Relaxed surfaces of ScHf3Be4Ge4 (P-3m1)

Miller indices refer to the conventional cell with roughly a = 3.8 Å, c = 14.4 Å. A slab's termination, or an adsorbate's site, needn't be the most stable one. Unless it was free, the lattice is the bulk crystal's, which may come from another functional.

A (10-14) slab (20 Be, 20 Ge, 15 Hf and 5 Sc atoms), relaxed in PBEsol:
60
Lattice="3.741 0 0 0 19.3752 0 0 0 25.452" pbc="T T F"
Ge 0 1.175 7.388
Ge 0 10.841 7.428
Be 1.871 6.204 7.556
Be 1.871 16.02 7.58
Sc 1.871 12.772 7.901
Hf 0 7.973 8.045
Hf 0 17.757 8.045
Hf 1.871 3.06 8.117
Ge 0 5.172 8.079
Be 1.871 9.976 8.113
Ge 0 14.961 8.102
Be 1.871 0.398 8.192
Be 0 3.85 9.92
Ge 1.871 8.665 9.926
Be 0 13.6 9.871
Ge 1.871 18.393 9.923
Hf 0 1.081 10.319
Hf 1.871 5.859 10.288
Sc 0 10.722 10.302
Hf 1.871 15.602 10.292
Be 0 7.857 10.7
Ge 1.871 12.787 10.661
Be 0 17.654 10.743
Ge 1.871 3.112 10.787
Ge 0 16.181 12.309
Be 1.871 1.639 12.369
Ge 0 6.476 12.356
Be 1.871 11.411 12.352
Sc 1.871 8.54 12.726
Hf 0 13.414 12.679
Hf 1.871 18.228 12.726
Hf 0 3.667 12.773
Ge 0 0.899 13.143
Be 1.871 5.67 13.1
Ge 0 10.605 13.096
Be 1.871 15.442 13.083
Ge 1.871 13.969 14.665
Be 0 18.802 14.709
Ge 1.871 4.293 14.791
Be 0 9.224 14.752
Sc 0 6.358 15.15
Hf 0 15.999 15.133
Hf 1.871 1.479 15.16
Hf 1.871 11.221 15.164
Ge 1.871 8.415 15.526
Be 0 13.231 15.532
Ge 1.871 18.063 15.529
Be 0 3.48 15.581
Be 1.871 7.105 17.339
Hf 1.871 14.02 17.335
Be 1.871 16.683 17.26
Ge 0 2.119 17.35
Hf 0 9.108 17.407
Ge 0 11.909 17.373
Hf 0 18.699 17.408
Sc 1.871 4.309 17.551
Be 1.871 1.06 17.872
Be 1.871 10.877 17.896
Ge 0 6.24 18.024
Ge 0 15.906 18.064

A (01-14) slab (20 Be, 20 Ge, 15 Hf and 5 Sc atoms), relaxed in PBEsol:
60
Lattice="3.741 0 0 0 19.3752 0 0 0 25.5677" pbc="T T F"
Ge 0 6.917 7.445
Ge 0 16.497 7.455
Be 1.871 1.959 7.564
Be 1.871 11.472 7.633
Sc 0 0.032 7.97
Ge 0 2.907 8.109
Hf 1.871 5.026 8.129
Hf 0 9.72 8.124
Ge 0 12.511 8.141
Hf 1.871 14.619 8.141
Be 1.871 7.697 8.247
Be 1.871 17.235 8.335
Be 0 4.284 9.887
Ge 1.871 18.741 9.919
Ge 1.871 9.055 9.993
Be 0 13.842 9.973
Sc 1.871 2.169 10.324
Hf 0 7.013 10.385
Hf 1.871 11.835 10.365
Hf 0 16.647 10.355
Be 0 0.037 10.794
Ge 1.871 4.932 10.817
Be 0 9.787 10.821
Ge 1.871 14.598 10.807
Ge 0 1.573 12.323
Be 1.871 6.459 12.363
Ge 0 11.244 12.399
Be 1.871 16.066 12.393
Sc 0 4.334 12.784
Hf 1.871 9.202 12.8
Hf 0 14.022 12.784
Hf 1.871 18.842 12.768
Be 1.871 2.209 13.205
Ge 0 7.095 13.245
Be 1.871 11.977 13.174
Ge 0 16.799 13.169
Be 0 18.256 14.746
Ge 1.871 3.735 14.75
Be 0 8.631 14.774
Ge 1.871 13.445 14.761
Hf 0 1.655 15.183
Sc 1.871 6.499 15.244
Hf 0 11.396 15.213
Hf 1.871 16.209 15.202
Ge 1.871 9.302 15.649
Be 0 14.201 15.595
Ge 1.871 18.988 15.575
Be 0 4.384 15.68
Be 1.871 10.808 17.233
Be 1.871 0.971 17.321
Hf 1.871 3.642 17.439
Hf 1.871 13.424 17.427
Ge 0 15.532 17.426
Hf 0 18.323 17.443
Ge 0 5.761 17.458
Sc 0 8.636 17.597
Be 1.871 16.571 17.935
Be 1.871 6.709 18.003
Ge 0 1.75 18.122
Ge 0 11.546 18.113

A (0001) slab (4 Be, 4 Ge, 3 Hf and 1 Sc atoms), relaxed in PBEsol with the first 6 atoms held:
12
Lattice="3.741 0 0 -1.8705 3.2398 0 0 0 27.6142" pbc="T T F"
Hf 0 0 11.131
Be 1.871 1.08 12.913
Ge 0 2.16 12.914
Hf 0 0 14.702
Ge 1.871 1.08 16.489
Be 0 2.16 16.491
Sc 0 0 7.602
Ge 1.871 1.08 9.31
Be 0 2.16 9.345
Hf 0 0 18.314
Be 1.871 1.08 19.944
Ge 0 2.16 20.101

A (11-28) slab (32 Be, 32 Ge, 24 Hf and 8 Sc atoms), relaxed in PBEsol:
96
Lattice="6.4796 0 0 0 20.7697 0 0 0 24.2213" pbc="T T F"
Ge 5.379 7.365 7.346
Ge 1.088 2.203 7.447
Ge 1.078 12.716 7.448
Ge 5.393 17.831 7.442
Be 1.032 7.417 7.606
Sc 6.439 9.921 7.625
Be 5.395 2.364 7.693
Be 5.366 12.854 7.681
Be 1.095 17.988 7.675
Hf 0.009 4.691 7.756
Hf 6.457 15.16 7.767
Hf 0.019 20.299 7.796
Ge 4.302 0.781 8.702
Ge 2.195 5.948 8.688
Be 4.363 5.932 8.676
Ge 4.305 11.237 8.698
Ge 2.174 16.403 8.693
Be 2.119 0.829 8.806
Sc 3.301 8.573 8.837
Be 2.106 11.329 8.794
Be 4.359 16.452 8.798
Hf 3.198 3.352 8.927
Hf 3.203 13.823 8.912
Hf 3.268 18.98 8.931
Be 1.099 4.668 10.145
Sc 0.009 7.306 10.146
Ge 1.091 9.903 10.113
Hf 6.47 2.074 10.221
Ge 5.394 4.715 10.217
Be 5.386 9.997 10.182
Hf 6.472 12.516 10.188
Ge 5.387 15.114 10.208
Be 1.09 15.163 10.199
Hf 0.007 17.697 10.206
Ge 1.092 20.283 10.233
Be 5.389 20.322 10.214
Hf 3.256 0.764 11.423
Be 4.322 3.267 11.415
Sc 3.238 5.975 11.393
Ge 4.325 8.545 11.401
Hf 3.246 11.188 11.384
Ge 2.149 13.756 11.448
Hf 3.224 16.371 11.399
Ge 2.156 3.36 11.507
Be 2.158 8.603 11.468
Be 4.31 13.741 11.461
Be 2.171 18.907 11.48
Ge 4.331 18.93 11.474
Ge 1.084 7.184 12.714
Be 1.069 12.406 12.742
Ge 5.389 12.383 12.747
Be 1.082 1.941 12.753
Ge 5.394 1.998 12.82
Sc 0.002 4.568 12.828
Be 5.397 7.276 12.806
Hf 6.463 9.78 12.798
Hf 0.015 14.942 12.823
Ge 1.09 17.557 12.773
Be 5.409 17.572 12.761
Hf 6.473 20.125 12.837
Be 4.333 0.546 14.039
Ge 4.325 5.828 14.005
Hf 3.25 8.469 14
Ge 2.148 11.03 13.988
Be 4.33 10.991 14.007
Hf 3.233 13.616 14.015
Be 2.149 16.15 14.022
Ge 4.332 16.199 14.013
Hf 3.247 18.797 14.033
Ge 2.148 0.64 14.108
Sc 3.231 3.237 14.076
Be 2.141 5.875 14.077
Hf 0.042 7.191 15.294
Hf 6.452 12.333 15.29
Hf 0.037 17.49 15.309
Sc 6.418 1.97 15.384
Be 1.121 9.715 15.415
Be 5.361 14.861 15.423
Be 1.133 19.984 15.427
Ge 1.044 4.595 15.533
Be 5.356 4.611 15.545
Ge 5.418 9.763 15.52
Ge 1.066 14.91 15.529
Ge 5.415 20.076 15.524
Hf 3.221 11.014 16.426
Hf 3.231 5.852 16.465
Be 4.325 8.179 16.528
Be 2.144 13.325 16.546
Hf 3.263 16.153 16.454
Be 4.354 18.459 16.54
Sc 3.281 0.623 16.596
Be 2.208 3.126 16.615
Ge 2.152 8.34 16.774
Ge 4.326 13.482 16.779
Ge 2.162 18.597 16.773
Ge 4.34 3.179 16.876
